Relaxed structures from a DFT study of a free-standing (100) film of 6 cation layers cut from polar orthorhombic (Pca21) Hf0.5Zr0.5O2; polar axis c, Hf and Zr in alternate planes, with 1 NH3 taken up on each face per 26 Å² cell

They can include metastable forms, forms that only their symmetry keeps from distorting, and reference structures, such as a clean host or a free molecule. Many lattices were held, and may come from another functional. Learned potentials proposed many of the starting structures, and made any amorphous part.

A film (6 H, 6 Hf, 2 N, 24 O and 6 Zr atoms), relaxed in r2SCAN+rVV10:
44
Lattice="5.0387 0 0 0 5.0614 0 0 0 32.3" pbc="T T F"
H 1.836 4.202 6.979
H 2.052 0.629 7.704
H 3.278 4.566 7.708
N 2.266 4.693 7.754
O 2.41 2.214 8.883
O 4.898 5.044 9.035
Zr 1.338 3.704 9.727
Hf 3.725 1.201 10.068
O 4.821 2.797 10.609
O 2.367 4.943 10.982
O 2.427 2.412 11.48
O 4.777 0.347 11.804
Zr 3.754 3.676 12.406
Hf 1.364 1.145 12.711
O 0.349 2.885 13.276
O 2.707 4.931 13.721
O 2.711 2.386 14.049
O 0.333 0.384 14.458
Zr 1.353 3.651 15.042
Hf 3.716 1.122 15.361
O 4.71 2.909 15.901
O 2.365 4.925 16.39
O 2.35 2.375 16.65
O 4.74 0.395 17.113
Zr 3.719 3.645 17.672
Hf 1.376 1.111 17.999
O 0.377 2.917 18.534
O 2.717 4.915 19.015
O 2.744 2.36 19.268
O 0.349 0.411 19.785
Zr 1.352 3.639 20.294
Hf 3.73 1.148 20.648
O 4.716 2.922 21.211
O 2.364 4.958 21.59
O 2.329 2.407 21.859
O 4.629 0.429 22.617
Zr 3.599 3.659 23.025
Hf 1.411 1.131 23.173
O 0.312 2.84 23.92
H 1 3.535 24.126
O 2.177 4.635 24.118
N 2.825 2.147 24.538
H 3.512 1.502 24.905
H 2.477 2.688 25.321

A film (6 H, 6 Hf, 2 N, 24 O and 6 Zr atoms), relaxed in r2SCAN+rVV10:
44
Lattice="5.0387 0 0 0 5.0614 0 0 0 31.6" pbc="T T F"
H 2.461 0.298 7.001
H 3.467 4.148 7.419
N 2.797 4.813 7.784
H 0.955 1.132 8.189
O 2.165 2.221 8.2
O 0.257 0.451 8.389
Zr 1.363 3.755 9.132
Hf 3.562 1.215 9.307
O 4.57 3.038 9.664
O 2.299 5.033 10.469
O 2.341 2.485 10.738
O 4.704 0.484 11.079
Zr 3.713 3.751 11.668
Hf 1.338 1.175 12.025
O 0.344 2.994 12.495
O 2.711 4.968 13.068
O 2.687 2.422 13.31
O 0.324 0.458 13.752
Zr 1.335 3.691 14.316
Hf 3.678 1.157 14.649
O 4.675 2.968 15.16
O 2.323 4.957 15.692
O 2.323 2.409 15.92
O 4.703 0.446 16.398
Zr 3.696 3.68 16.948
Hf 1.353 1.142 17.281
O 0.359 2.959 17.806
O 2.7 4.947 18.302
O 2.723 2.392 18.542
O 0.332 0.448 19.065
Zr 1.334 3.672 19.572
Hf 3.709 1.18 19.925
O 4.695 2.957 20.486
O 2.343 4.991 20.871
O 2.309 2.439 21.136
O 4.608 0.463 21.895
Zr 3.578 3.693 22.303
Hf 1.391 1.163 22.451
O 0.292 2.874 23.197
H 0.98 3.569 23.404
O 2.157 4.668 23.397
N 2.805 2.18 23.816
H 3.492 1.534 24.182
H 2.457 2.72 24.599

A film (6 H, 6 Hf, 2 N, 24 O and 6 Zr atoms), relaxed in r2SCAN+rVV10:
44
Lattice="5.0387 0 0 0 5.0614 0 0 0 33.1" pbc="T T F"
H 1.784 4.325 6.99
H 2.003 0.749 7.719
H 3.227 4.683 7.722
N 2.215 4.812 7.767
O 2.363 2.335 8.908
O 4.845 0.096 9.048
Zr 1.285 3.828 9.743
Hf 3.677 1.318 10.088
O 4.783 2.905 10.631
O 2.323 5.056 10.999
O 2.395 2.521 11.514
O 4.741 0.451 11.813
Zr 3.716 3.791 12.433
Hf 1.32 1.254 12.729
O 0.299 2.982 13.303
O 2.664 5.044 13.736
O 2.659 2.497 14.093
O 0.283 0.47 14.461
Zr 1.311 3.766 15.072
Hf 3.68 1.226 15.38
O 4.698 2.982 15.933
O 2.335 5.031 16.403
O 2.35 2.48 16.726
O 4.728 0.449 17.094
Zr 3.709 3.751 17.712
Hf 1.336 1.196 18.019
O 0.303 2.936 18.564
O 2.668 4.997 19.029
O 2.638 2.426 19.442
O 0.255 0.373 19.696
Zr 1.261 3.744 20.352
Hf 3.677 1.115 20.685
O 4.811 2.752 21.24
O 2.456 4.82 21.637
O 4.93 0.145 22.294
O 2.528 2.22 22.282
Zr 3.854 3.609 23.043
Hf 1.362 0.94 23.352
O 0.233 2.564 23.992
O 2.775 4.846 24.242
N 0.346 0.173 25.34
H 4.365 0.27 25.32
H 0.586 4.253 25.466
H 0.724 0.711 26.11
